Relaxed structures: I4/m Ti5Te4(100) on P-3m1 Co2AlSi2(0001)

2 cells of Ti5Te4(100) on 6 of Co2AlSi2(0001), with [001] along [11-20]; the film is strained by +3.9% and −0.6% in the plane and −1.1% along its normal. The learned potential PET-MAD placed the film on the substrate, for up to three pairs of terminations. DFT then relaxed up to 6 Å on each side of the interface, with the rest of the substrate held and the rest of the film rigid, and the same atoms of each slab alone.

The interface (18 Al, 36 Co, 36 Si, 24 Te and 30 Ti atoms), relaxed in r2SCAN+rVV10:
144
Lattice="3.8839 0 0 0 20.1812 0 0 0 43.2" pbc="T T F"
Si 0 2.247 7.017
Si 1.942 5.611 7.017
Si 0 8.974 7.017
Si 1.942 12.338 7.017
Si 0 15.701 7.017
Si 1.942 19.065 7.017
Co 1.943 1.126 7.76
Co 0.001 4.49 7.76
Co 1.943 7.853 7.76
Co 0.001 11.217 7.76
Co 1.943 14.58 7.76
Co 0.001 17.944 7.76
Al 0 0.006 8.429
Al 1.942 3.369 8.429
Al 0 6.733 8.429
Al 1.942 10.096 8.429
Al 0 13.46 8.429
Al 1.942 16.823 8.429
Co 0 2.248 9.304
Co 1.942 5.611 9.304
Co 0 8.975 9.304
Co 1.942 12.338 9.304
Co 0 15.702 9.304
Co 1.942 19.065 9.304
Si 1.942 1.126 10.095
Si 0 4.49 10.095
Si 1.942 7.853 10.095
Si 0 11.217 10.095
Si 1.942 14.58 10.095
Si 0 17.944 10.095
Si 3.883 2.244 11.531
Si 1.941 5.608 11.531
Si 3.883 8.971 11.531
Si 1.941 12.335 11.531
Si 3.883 15.698 11.531
Si 1.941 19.062 11.531
Co 1.942 1.121 12.367
Co 0 4.485 12.367
Co 1.942 7.848 12.367
Co 0 11.212 12.367
Co 1.942 14.575 12.367
Co 0 17.939 12.367
Al 0 0 13.108
Al 1.942 3.364 13.108
Al 0 6.727 13.108
Al 1.942 10.091 13.108
Al 0 13.454 13.108
Al 1.942 16.818 13.108
Co 0 2.242 13.85
Co 1.942 5.606 13.85
Co 0 8.969 13.85
Co 1.942 12.333 13.85
Co 0 15.697 13.85
Co 1.942 19.06 13.85
Si 1.931 1.122 14.702
Si 0.005 4.49 14.683
Si 1.957 7.855 14.711
Si 0.011 11.212 14.702
Si 1.937 14.581 14.683
Si 3.869 17.945 14.711
Si 3.844 2.249 16.094
Si 1.951 5.647 16.101
Si 0.048 8.988 16.109
Si 1.983 12.34 16.094
Si 3.876 15.738 16.101
Si 1.895 19.078 16.109
Co 3.863 4.508 16.903
Co 1.964 14.599 16.903
Co 1.883 1.137 16.954
Co 1.997 7.866 16.971
Co 0.06 11.228 16.954
Co 3.83 17.957 16.971
Al 1.902 3.413 17.579
Al 0.041 13.503 17.579
Al 3.824 0.03 17.747
Al 0.059 6.724 17.709
Al 2.003 10.12 17.747
Al 1.885 16.815 17.709
Co 0.043 8.948 18.418
Co 1.9 19.038 18.418
Co 3.814 2.323 18.459
Co 1.971 5.577 18.464
Co 2.013 12.414 18.459
Co 3.856 15.668 18.464
Si 1.834 1.467 19.219
Si 0.014 4.505 19.202
Si 0.109 11.557 19.219
Si 1.929 14.595 19.202
Si 2.119 7.658 19.32
Si 3.71 17.749 19.318
Te 0.529 9.382 20.761
Te 1.415 19.472 20.761
Ti 3.504 1.383 21.15
Ti 2.326 11.472 21.152
Ti 2.526 8.281 22.292
Ti 3.302 18.377 22.297
Te 1.422 2.819 22.618
Te 0.524 12.908 22.619
Ti 1.337 0.027 23.37
Ti 0.608 10.116 23.37
Te 0.672 7.199 23.948
Te 1.274 17.291 23.95
Ti 3.227 1.825 24.526
Ti 2.603 11.916 24.526
Ti 2.652 8.839 25.166
Ti 3.178 18.929 25.168
Te 2.934 4.401 25.576
Te 2.895 14.492 25.576
Te 1.223 0.582 26.131
Te 0.723 10.672 26.13
Ti 0.972 6.212 26.515
Ti 0.972 16.303 26.515
Ti 0.973 3.156 27.139
Ti 0.973 13.247 27.139
Te 2.916 7.793 27.78
Te 2.916 17.883 27.78
Ti 2.914 4.994 28.37
Ti 2.914 15.084 28.37
Te 2.914 2.192 28.957
Te 2.914 12.282 28.957
Ti 0.977 6.835 29.597
Ti 0.977 16.925 29.597
Ti 0.974 3.773 30.22
Ti 0.974 13.863 30.22
Te 0.97 9.445 30.566
Te 0.97 19.536 30.566
Te 2.915 5.585 31.167
Te 2.915 15.675 31.167
Ti 2.915 1.212 31.547
Ti 2.915 11.303 31.547
Ti 2.913 8.162 32.158
Ti 2.913 18.253 32.158
Te 0.971 2.819 32.845
Te 0.971 12.909 32.845
Ti 0.965 10.04 33.343
Ti 0.965 20.13 33.343
Te 0.97 7.23 34.047
Te 0.97 17.32 34.047
Ti 2.912 1.596 34.491
Ti 2.912 11.687 34.491
Ti 2.91 8.995 35.082
Ti 2.91 19.085 35.082
Te 0.97 0.574 36.246
Te 0.97 10.665 36.246

The strained slab of I4/m Ti5Te4(100) alone (24 Te and 30 Ti atoms), relaxed in r2SCAN+rVV10:
54
Lattice="3.8839 0 0 0 20.1812 0 0 0 28.8" pbc="T T F"
Te 0.976 9.511 6.569
Te 0.976 19.602 6.569
Ti 2.918 1.087 7.684
Ti 2.918 11.177 7.683
Ti 2.918 8.502 8.35
Ti 2.918 18.592 8.35
Te 0.976 2.855 8.712
Te 0.976 12.945 8.712
Ti 0.976 0.059 9.413
Ti 0.977 10.15 9.413
Te 0.977 7.288 9.94
Te 0.976 17.378 9.94
Ti 2.918 1.992 10.614
Ti 2.919 12.082 10.614
Ti 2.919 8.897 11.203
Ti 2.918 18.987 11.203
Te 2.918 4.54 11.615
Te 2.918 14.631 11.615
Te 0.976 0.69 12.156
Te 0.977 10.781 12.156
Ti 0.976 6.336 12.547
Ti 0.976 16.427 12.547
Ti 0.976 3.28 13.171
Ti 0.976 13.371 13.171
Te 2.919 7.916 13.811
Te 2.919 18.007 13.811
Ti 2.918 5.117 14.401
Ti 2.918 15.208 14.401
Te 2.918 2.315 14.989
Te 2.918 12.406 14.989
Ti 0.981 6.958 15.628
Ti 0.981 17.049 15.628
Ti 0.977 3.896 16.252
Ti 0.977 13.987 16.252
Te 0.973 9.569 16.598
Te 0.973 19.659 16.598
Te 2.919 5.708 17.198
Te 2.919 15.799 17.198
Ti 2.918 1.336 17.579
Ti 2.918 11.426 17.579
Ti 2.916 8.286 18.189
Ti 2.916 18.377 18.189
Te 0.974 2.942 18.877
Te 0.974 13.033 18.877
Ti 0.969 0.073 19.375
Ti 0.969 10.163 19.375
Te 0.974 7.353 20.079
Te 0.974 17.444 20.079
Ti 2.916 1.72 20.522
Ti 2.916 11.81 20.522
Ti 2.914 9.118 21.113
Ti 2.914 19.209 21.113
Te 0.974 0.698 22.277
Te 0.974 10.788 22.277
